Relaxed structures: P6/mmm YB2(10-10) on P63/m Ba4Ta2O9(0001)

10 cells of YB2(10-10) on 4 of Ba4Ta2O9(0001), with [1-213] along [1-100]; the film is strained by +4.3% and −3.8% in the plane and −0.1% along its normal. The learned potential PET-MAD placed the film on the substrate, for up to three pairs of terminations. DFT then relaxed up to 6 Å on each side of the interface, with the rest of the substrate held and the rest of the film rigid, and the same atoms of each slab alone.

The strained slab of P6/mmm YB2(10-10) alone (100 B and 50 Y atoms), relaxed in r2SCAN+rVV10:
150
Lattice="0 10.5126 0 -12.1389 0 0 0 0 26.88" pbc="T T F"
B -12.136 0.004 6.985
B -7.28 1.055 6.985
B -2.425 2.106 6.985
B -9.708 3.158 6.985
B -4.852 4.209 6.985
B -12.136 5.26 6.985
B -7.28 6.311 6.985
B -2.425 7.363 6.985
B -9.708 8.414 6.985
B -4.852 9.465 6.985
B -6.067 0.004 7.434
B -1.211 1.055 7.434
B -8.495 2.106 7.434
B -3.639 3.158 7.434
B -10.922 4.209 7.434
B -6.067 5.26 7.434
B -1.211 6.311 7.434
B -8.495 7.363 7.434
B -3.639 8.414 7.434
B -10.922 9.465 7.434
Y -3.64 0.531 8.446
Y -10.923 1.582 8.446
Y -6.067 2.633 8.446
Y -1.212 3.685 8.446
Y -8.495 4.736 8.446
Y -3.64 5.787 8.446
Y -10.923 6.838 8.446
Y -6.067 7.89 8.446
Y -1.212 8.941 8.446
Y -8.495 9.992 8.446
B -6.068 0.004 9.465
B -1.212 1.056 9.464
B -8.496 2.107 9.464
B -3.64 3.158 9.464
B -10.923 4.21 9.464
B -6.068 5.261 9.464
B -1.212 6.312 9.464
B -8.495 7.363 9.465
B -3.64 8.415 9.464
B -10.923 9.466 9.465
B -12.137 0.005 10.348
B -7.281 1.056 10.348
B -2.425 2.108 10.348
B -9.709 3.159 10.348
B -4.853 4.21 10.348
B -12.137 5.261 10.348
B -7.281 6.313 10.348
B -2.425 7.364 10.348
B -9.709 8.415 10.348
B -4.853 9.466 10.348
Y -9.709 0.53 11.293
Y -4.853 1.582 11.293
Y -12.137 2.633 11.293
Y -7.281 3.684 11.293
Y -2.425 4.736 11.293
Y -9.709 5.787 11.293
Y -4.853 6.838 11.293
Y -12.137 7.889 11.293
Y -7.281 8.941 11.293
Y -2.425 9.992 11.293
B -12.137 0.005 12.245
B -7.281 1.056 12.245
B -2.426 2.108 12.245
B -9.709 3.159 12.245
B -4.854 4.21 12.245
B -12.137 5.261 12.245
B -7.281 6.313 12.245
B -2.426 7.364 12.245
B -9.709 8.415 12.245
B -4.854 9.466 12.245
B -6.067 0.005 13.174
B -1.212 1.056 13.174
B -8.495 2.107 13.174
B -3.64 3.159 13.174
B -10.923 4.21 13.174
B -6.067 5.261 13.174
B -1.212 6.312 13.174
B -8.495 7.364 13.174
B -3.64 8.415 13.174
B -10.923 9.466 13.174
Y -3.64 0.531 14.136
Y -10.923 1.582 14.136
Y -6.068 2.634 14.136
Y -1.212 3.685 14.136
Y -8.496 4.736 14.136
Y -3.64 5.787 14.136
Y -10.923 6.838 14.136
Y -6.068 7.89 14.136
Y -1.212 8.941 14.136
Y -8.496 9.992 14.136
B -6.067 0.003 15.092
B -1.212 1.054 15.092
B -8.495 2.105 15.092
B -3.639 3.156 15.092
B -10.923 4.208 15.092
B -6.067 5.259 15.092
B -1.212 6.31 15.092
B -8.495 7.362 15.092
B -3.639 8.413 15.092
B -10.923 9.464 15.092
B 0.001 0.003 15.994
B -7.282 1.054 15.994
B -2.426 2.106 15.994
B -9.71 3.157 15.994
B -4.854 4.208 15.994
B 0.001 5.259 15.994
B -7.282 6.311 15.994
B -2.426 7.362 15.994
B -9.71 8.413 15.994
B -4.854 9.464 15.994
Y -9.713 0.529 17.009
Y -4.857 1.58 17.009
Y -0.001 2.631 17.009
Y -7.285 3.683 17.009
Y -2.429 4.734 17.009
Y -9.713 5.785 17.009
Y -4.857 6.836 17.009
Y -0.001 7.888 17.009
Y -7.285 8.939 17.009
Y -2.429 9.99 17.009
B 0.001 0.006 17.963
B -7.282 1.057 17.963
B -2.427 2.108 17.963
B -9.71 3.159 17.963
B -4.855 4.211 17.963
B 0.001 5.262 17.963
B -7.282 6.313 17.963
B -2.427 7.365 17.963
B -9.71 8.416 17.963
B -4.855 9.467 17.963
B -6.072 0.002 18.793
B -1.216 1.053 18.793
B -8.499 2.104 18.793
B -3.644 3.155 18.793
B -10.927 4.207 18.793
B -6.072 5.258 18.793
B -1.216 6.309 18.793
B -8.499 7.36 18.793
B -3.644 8.412 18.793
B -10.927 9.463 18.793
Y -3.641 0.533 19.911
Y -10.925 1.584 19.911
Y -6.069 2.635 19.911
Y -1.214 3.687 19.911
Y -8.497 4.738 19.911
Y -3.641 5.789 19.911
Y -10.925 6.84 19.911
Y -6.069 7.891 19.911
Y -1.214 8.943 19.911
Y -8.497 9.994 19.911
